Relaxed crystal structures

InGa2Sb3 (Cc), relaxed in HSE06+D3:
{"group": "Cc", "cell": {"a": 7.554, "b": 13.105, "c": 7.548, "beta": 109.21}, "sites": [["In", "4a", 0, 0.0856, 0], ["Ga", "4a", -0.0002, 0.4171, -0.0004], ["Ga", "4a", 0.4997, 0.2463, 0.9991], ["Sb", "4a", 0.3654, 0.4083, 0.1124], ["Sb", "4a", 0.3686, 0.2413, 0.6296], ["Sb", "4a", 0.3893, 0.082, 0.1314]]}

AgZn2InTe4 (I-42m), relaxed in HSE06+D3:
{"group": "I-42m", "cell": {"a": 6.208, "c": 12.393}, "sites": [["Ag", "2a", 0, 0, 0], ["Zn", "4d", 0, 0.5, 0.25], ["In", "2b", 0, 0, 0.5], ["Te", "8i", 0.248, 0.248, 0.133]]}

CuHgInTe3 (Cc), relaxed in HSE06+D3:
{"group": "Cc", "cell": {"a": 7.651, "b": 13.218, "c": 7.628, "beta": 109.22}, "sites": [["Cu", "4a", 0, 0.0819, 0], ["Hg", "4a", 0.0221, 0.421, 0.0009], ["In", "4a", 0.4997, 0.2553, 0.0087], ["Te", "4a", 0.3999, 0.4293, 0.148], ["Te", "4a", 0.386, 0.2587, 0.6204], ["Te", "4a", 0.3549, 0.0847, 0.1176]]}

AgIn2AsTe2 (I-4m2), relaxed in HSE06+D3:
{"group": "I-4m2", "cell": {"a": 4.371, "c": 19.19}, "sites": [["Ag", "2a", 0, 0, 0], ["In", "4e", 0, 0, 0.326], ["As", "2c", 0, 0.5, 0.25], ["Te", "4f", 0, 0.5, 0.5855]]}

AgIn2AsTe2 (Cc), relaxed in HSE06+D3:
{"group": "Cc", "cell": {"a": 7.65, "b": 13.361, "c": 7.66, "beta": 110.18}, "sites": [["Ag", "4a", 0.995, 0.095, 0.005], ["In", "4a", 1.0099, 0.4035, 0.0216], ["In", "4a", 0.5185, 0.2516, 0.9911], ["Te", "4a", 0.3905, 0.4182, 0.1274], ["As", "4a", 0.3805, 0.2526, 0.6301], ["Te", "4a", 0.3803, 0.0833, 0.1299]]}

AgZn2InTe4 (I-4), relaxed in HSE06+D3:
{"group": "I-4", "cell": {"a": 6.204, "c": 12.378}, "sites": [["Ag", "2a", 0, 0, 0], ["Zn", "2b", 0, 0, 0.5], ["Zn", "2c", 0, 0.5, 0.25], ["In", "2d", 0, 0.5, 0.75], ["Te", "8g", 0.2479, 0.2684, 0.1231]]}
